Relaxed surfaces of RbTlNaGaF6 (F-43m)

Miller indices refer to the conventional cell with roughly a = 8.4 Å. A slab's termination, or an adsorbate's site, needn't be the most stable one. Unless it was free, the lattice is the bulk crystal's, which may come from another functional.

A (110) slab (24 F, 4 Ga, 4 Na, 4 Rb and 4 Tl atoms), relaxed in r2SCAN:
40
Lattice="5.9335 0 0 0 8.3912 0 0 0 27.4933" pbc="T T F"
F 1.412 8.383 8.082
F 4.522 8.383 8.082
Tl 2.967 1.779 9.028
F 0 1.927 9.344
Rb 2.967 6.4 9.312
Ga 0 8.384 9.288
F 0 6.443 9.357
Na 0 4.155 9.479
F 1.348 0.017 10.681
F 4.585 0.017 10.681
F 1.636 4.248 10.877
F 4.297 4.248 10.877
F 2.967 2.313 12.212
Ga 2.967 4.209 12.227
Na 2.967 0.032 12.302
Rb 0 2.092 12.271
F 2.967 6.121 12.253
Tl 0 6.348 12.279
F 1.619 4.205 13.575
F 4.314 4.205 13.575
F 1.348 0.009 13.918
F 4.586 0.009 13.918
F 0 1.926 15.24
Tl 2.967 2.153 15.214
Na 0 4.227 15.191
Rb 2.967 6.288 15.223
Ga 0 0.014 15.266
F 0 6.508 15.282
F 1.331 0.053 16.617
F 4.603 0.053 16.617
F 1.618 4.212 16.812
F 4.315 4.212 16.812
Na 2.967 8.351 18.014
F 2.967 2.248 18.137
F 2.967 6.122 18.149
Rb 0 2.204 18.181
Ga 2.967 4.188 18.205
Tl 0 5.974 18.465
F 1.555 4.188 19.411
F 4.379 4.188 19.411

A (100) slab (36 F, 6 Ga, 6 Na, 6 Rb and 6 Tl atoms), relaxed in r2SCAN:
60
Lattice="8.3912 0 0 0 8.3912 0 0 0 28.4868" pbc="T T F"
F 0.212 4.231 8.139
Rb 2.098 6.293 8.056
F 3.983 8.356 8.139
Tl 2.098 2.098 8.231
F 2.153 0.04 9.972
F 4.035 1.927 9.991
F 0.161 2.269 9.991
Ga 0.043 4.201 9.983
F 2.042 4.155 9.972
Ga 4.152 8.385 9.983
F 6.021 0.017 10.098
Na 4.351 4.196 10.146
F 6.566 4.179 10.098
F 0.128 6.116 10.055
F 4.068 6.471 10.055
Na 8.236 8.39 10.146
F 4.083 0.022 11.895
F 0.113 4.174 11.895
Tl 6.293 2.098 12.091
Tl 2.098 6.293 12.138
Rb 6.293 6.293 12.104
Rb 2.098 2.098 12.189
F 8.355 0.008 12.346
F 4.232 4.188 12.346
F 1.872 0 14.243
Na 4.175 0 14.243
F 6.455 0 14.243
Ga 8.358 0 14.243
F 8.359 1.905 14.247
F 4.228 2.291 14.247
Na 0.02 4.196 14.243
F 2.324 4.196 14.243
Ga 4.229 4.196 14.243
F 6.132 4.196 14.243
F 4.228 6.1 14.239
F 8.359 6.486 14.239
F 4.232 4.203 16.141
F 8.355 8.383 16.141
Tl 2.098 2.098 16.349
Rb 2.098 6.293 16.298
Rb 6.293 2.098 16.383
Tl 6.293 6.293 16.396
F 0.113 4.217 16.591
F 4.083 8.369 16.591
Na 8.236 0.001 18.34
Na 4.351 4.195 18.34
F 4.068 1.92 18.432
F 0.128 2.275 18.432
F 6.566 4.212 18.389
F 6.021 8.375 18.389
Ga 4.152 0.006 18.504
Ga 0.043 4.19 18.504
F 2.042 4.236 18.515
F 0.161 6.122 18.496
F 4.035 6.464 18.496
F 2.153 8.351 18.515
F 3.983 0.035 20.348
F 0.212 4.161 20.348
Tl 2.098 6.293 20.256
Rb 2.098 2.098 20.431

A (111) slab (36 F, 6 Ga, 6 Na, 6 Rb and 6 Tl atoms), relaxed in r2SCAN with the first 22 atoms held:
60
Lattice="5.9335 0 0 0 10.277 0 0 0 30.4339" pbc="T T F"
Na 0 0 12.795
Na 2.967 5.139 12.795
Tl 0 3.426 14.006
Tl 2.967 8.564 14.006
F 1.62 0.935 14.118
F 4.313 0.935 14.118
F 2.967 3.268 14.118
F 1.347 6.074 14.118
F 4.587 6.074 14.118
F 0 8.406 14.118
Ga 2.967 1.713 15.217
Ga 0 6.851 15.217
F 2.967 0.158 16.316
F 1.62 2.49 16.316
F 4.313 2.49 16.316
F 0 5.296 16.316
F 1.347 7.629 16.316
F 4.587 7.629 16.316
Rb 0 0 16.428
Rb 2.967 5.139 16.428
Na 0 3.426 17.639
Na 2.967 8.564 17.639
Na 0 6.862 8.242
Tl 0 0.207 9.22
Tl 2.967 4.802 9.241
F 1.357 2.664 9.33
F 4.576 2.664 9.33
F 0 4.998 9.263
F 1.613 7.753 9.254
F 4.321 7.753 9.254
F 2.967 10.103 9.314
Ga 2.967 8.549 10.319
Ga 0 3.436 10.357
F 1.36 4.239 11.443
F 4.573 4.239 11.443
F 2.967 6.989 11.433
Rb 2.967 1.644 11.518
F 0 1.866 11.473
F 1.599 9.313 11.457
F 4.334 9.313 11.457
Rb 0 6.881 11.616
Tl 0 6.841 18.748
F 0 1.53 18.911
Tl 2.967 1.749 19.03
F 1.595 4.435 18.997
F 4.339 4.435 18.997
F 1.326 9.428 18.965
F 4.607 9.428 18.965
F 2.967 6.732 19.066
Ga 2.967 5.147 20.132
Ga 0 10.27 20.058
F 1.355 0.764 21.085
F 4.579 0.764 21.085
F 2.967 3.579 21.124
Rb 2.967 8.748 21.149
Rb 0 3.261 21.204
F 0 8.733 21.228
F 1.645 5.919 21.278
F 4.289 5.919 21.278
Na 0 6.853 22.142

A (210) slab (72 F, 12 Ga, 12 Na, 12 Rb and 12 Tl atoms), relaxed in r2SCAN:
120
Lattice="8.3912 0 0 0 18.7632 0 0 0 27.1579" pbc="T T F"
F 8.367 6.039 7.95
F 4.261 15.348 7.995
Rb 6.188 1.193 8.081
Tl 6.543 10.711 8.12
F 6.079 17.043 8.75
F 4.479 3.137 8.877
F 1.88 7.492 8.942
F 6.508 7.675 8.859
F 8.174 12.355 8.856
F 2.328 16.881 8.894
Na 4.164 7.663 9.002
Ga 4.195 16.815 9.037
Na 0.081 16.997 9.048
F 8.262 2.742 9.106
Ga 8.386 7.459 9.05
F 4.29 12.121 9.099
Tl 2.039 13.634 9.414
F 0.008 9.271 9.466
F 4.179 18.612 9.47
Rb 2.064 4.519 9.588
Tl 6.252 4.588 9.763
Rb 6.245 14.078 9.824
F 8.297 0.186 9.923
F 4.225 9.558 9.986
Na 4.118 1.884 10.692
F 8.36 6.739 10.741
F 6.153 11.196 10.734
F 4.278 16.086 10.72
F 1.865 1.882 10.809
F 6.44 1.872 10.832
Ga 8.368 1.885 10.769
Na 0.066 11.233 10.779
Ga 4.222 11.267 10.771
F 2.32 11.352 10.806
F 4.169 6.435 10.865
F 8.385 15.807 10.881
F 8.367 3.579 11.643
F 4.275 12.967 11.624
Tl 2.133 8.481 11.731
Rb 2.097 17.859 11.71
F 4.183 3.911 11.81
Rb 6.272 8.448 11.761
F 0.032 13.289 11.812
Tl 6.322 17.882 11.81
F 8.366 1.008 12.472
F 4.211 10.431 12.485
F 2.271 5.634 12.598
Ga 4.17 5.628 12.6
F 6.071 5.647 12.637
Ga 0.013 15 12.612
F 1.91 15.037 12.649
F 6.5 15.004 12.628
Na 8.377 5.597 12.651
Na 4.193 14.979 12.654
F 4.197 0.802 12.798
F 8.371 10.172 12.812
F 4.153 7.364 13.403
F 8.383 16.737 13.42
Tl 2.111 2.815 13.546
Rb 6.278 2.811 13.574
Rb 2.083 12.199 13.584
Tl 6.306 12.196 13.612
F 4.187 17.037 13.738
F 8.349 7.646 13.755
F 4.175 4.838 14.346
F 0.001 14.209 14.36
F 2.304 0.007 14.53
Ga 4.208 0.01 14.546
Na 8.389 0.032 14.504
F 1.875 9.364 14.521
Na 4.181 9.413 14.507
F 6.105 18.737 14.509
F 6.467 9.377 14.56
Ga 8.365 9.382 14.558
F 0.016 4.58 14.673
F 4.17 14.002 14.686
F 4.228 1.722 15.346
F 8.378 11.1 15.348
Tl 2.127 15.892 15.348
Tl 6.328 6.53 15.427
Rb 2.076 6.562 15.397
Rb 6.292 15.915 15.448
F 0.079 2.044 15.534
F 4.172 11.432 15.515
F 8.365 8.575 16.293
F 2.245 13.139 16.326
F 6.06 13.129 16.349
F 4.19 17.967 16.277
Ga 0.027 3.744 16.387
F 6.515 3.659 16.352
F 1.958 3.815 16.424
Na 4.262 3.777 16.379
F 4.164 8.271 16.417
Ga 4.172 13.125 16.389
F 0.082 17.688 16.438
Na 8.314 13.126 16.466
F 0.029 5.452 17.172
F 4.102 14.824 17.235
Rb 2.05 0.932 17.333
Tl 2.056 10.422 17.395
Rb 6.259 10.492 17.57
Tl 6.234 1.377 17.744
F 4.204 5.74 17.692
F 8.374 15.161 17.688
F 0.094 2.889 18.059
Ga 4.19 7.552 18.108
F 4.067 12.268 18.052
Na 4.277 16.776 18.11
Ga 0 16.959 18.12
Na 8.36 7.348 18.156
F 6.076 7.518 18.216
F 3.979 2.655 18.302
F 2.312 7.335 18.299
F 0.283 11.874 18.281
F 6.523 16.893 18.264
F 1.884 16.731 18.408
Tl 2.348 4.299 19.038
Rb 1.992 13.817 19.077
F 4.171 8.972 19.208
F 0.066 18.426 19.163
